Relaxed structures: I4/m Ga2Te5(100) on P63mc CdS(10-10)

1 cell of Ga2Te5(100) on 2 of CdS(10-10), with [001] along [0001]; the film is strained by +3.5% and −1.5% in the plane and +0.2% along its normal. The learned potential PET-MAD placed the film on the substrate, for up to three pairs of terminations. DFT then relaxed up to 6 Å on each side of the interface, with the rest of the substrate held and the rest of the film rigid, and the same atoms of each slab alone.

The interface (24 Cd, 12 Ga, 24 S and 30 Te atoms), relaxed in r2SCAN+rVV10:
90
Lattice="0 6.7608 0 -8.2985 0 0 0 0 60.48" pbc="T T F"
S -6.224 4.019 7.874
S -2.075 4.019 7.874
Cd -6.221 6.305 8.626
Cd -2.071 6.305 8.626
Cd -4.149 3.365 9.115
Cd 0 3.365 9.115
S -8.297 0.775 9.263
S -4.147 0.775 9.263
S -4.149 4.176 11.58
S 0 4.176 11.58
Cd -4.149 6.713 11.683
Cd 0 6.713 11.683
S -6.224 0.842 12.807
S -2.075 0.842 12.807
Cd -6.224 3.383 12.807
Cd -2.075 3.383 12.807
Cd -6.224 0.003 15.202
Cd -2.075 0.003 15.202
S -6.224 4.223 15.202
S -2.075 4.223 15.202
S -4.149 0.842 16.4
S 0 0.842 16.4
Cd -4.149 3.383 16.4
Cd 0 3.383 16.4
Cd -4.149 0.003 18.796
Cd 0 0.003 18.796
S -4.149 4.223 18.796
S 0 4.223 18.796
S -6.224 0.842 19.993
S -2.075 0.842 19.993
Cd -6.224 3.383 19.993
Cd -2.075 3.383 19.993
Cd -6.224 0.003 22.389
Cd -2.075 0.003 22.389
S -6.224 4.223 22.389
S -2.075 4.223 22.389
Cd -0.009 3.348 23.513
S -4.156 0.83 23.6
S 0.001 0.82 23.569
Cd -4.136 3.38 23.586
S -0.028 4.195 25.896
Cd -4.198 0.029 26.027
S -4.122 4.196 26.028
Cd -8.297 6.757 25.982
Cd -6.252 3.054 26.618
Cd -2.05 3.19 27.104
S -2.069 0.693 27.207
S -6.289 0.718 27.289
Te -3.866 0.416 29.715
Te -0.942 3.798 29.716
Ga -2.349 2.103 31.138
Ga -2.378 5.482 31.13
Te -6.288 0.427 31.219
Te -3.959 3.784 32.426
Te -1.13 0.399 32.694
Te -8.1 3.776 33.622
Te -5.123 0.402 33.726
Ga -6.679 2.097 35.084
Te -2.537 3.785 35.065
Ga -6.706 5.479 35.067
Te -8.191 0.413 36.451
Te -5.255 3.807 36.517
Te -3.977 0.389 37.64
Te -1.05 3.785 37.709
Te -6.686 0.405 39.079
Ga -2.556 2.099 39.081
Ga -2.53 5.477 39.099
Te -1.105 0.427 40.531
Te -4.042 3.793 40.465
Te -5.2 0.404 41.723
Te -8.126 3.77 41.654
Ga -6.679 2.097 43.113
Te -2.537 3.785 43.094
Ga -6.706 5.479 43.096
Te -8.191 0.413 44.48
Te -5.255 3.807 44.545
Te -3.977 0.389 45.668
Te -1.05 3.785 45.738
Te -6.686 0.405 47.108
Ga -2.556 2.099 47.11
Ga -2.53 5.477 47.127
Te -4.101 3.794 48.488
Te -1.123 0.42 48.554
Te -8.16 3.793 49.617
Te -5.295 0.409 49.746
Te -2.754 3.798 50.908
Ga -6.851 2.059 51.157
Ga -6.854 5.523 51.156
Te -5.303 3.792 52.449
Te -8.172 0.411 52.624

The strained slab of I4/m Ga2Te5(100) alone (12 Ga and 30 Te atoms), relaxed in r2SCAN+rVV10:
42
Lattice="0 6.7608 0 -8.2985 0 0 0 0 38.4" pbc="T T F"
Te -1.062 3.785 7.679
Te -3.965 0.405 7.829
Ga -2.405 2.137 9.126
Ga -2.406 5.433 9.126
Te -6.505 0.409 9.373
Te -3.96 3.785 10.538
Te -1.105 0.405 10.669
Te -8.119 3.777 11.72
Te -5.168 0.403 11.79
Ga -6.694 2.098 13.185
Te -2.552 3.786 13.165
Ga -6.721 5.48 13.168
Te -8.206 0.413 14.551
Te -5.27 3.808 14.617
Te -3.992 0.39 15.74
Te -1.066 3.785 15.809
Te -6.701 0.406 17.18
Ga -2.571 2.099 17.182
Ga -2.545 5.478 17.199
Te -1.121 0.427 18.632
Te -4.057 3.794 18.566
Te -5.215 0.405 19.824
Te -8.142 3.77 19.755
Ga -6.694 2.098 21.214
Te -2.552 3.786 21.194
Ga -6.721 5.48 21.197
Te -8.206 0.413 22.58
Te -5.27 3.808 22.646
Te -3.992 0.39 23.769
Te -1.066 3.785 23.838
Te -6.701 0.406 25.209
Ga -2.571 2.099 25.211
Ga -2.545 5.478 25.228
Te -4.117 3.794 26.588
Te -1.138 0.421 26.655
Te -8.175 3.794 27.718
Te -5.31 0.41 27.847
Te -2.769 3.799 29.009
Ga -6.867 2.06 29.257
Ga -6.869 5.524 29.257
Te -5.318 3.793 30.549
Te -8.187 0.412 30.724
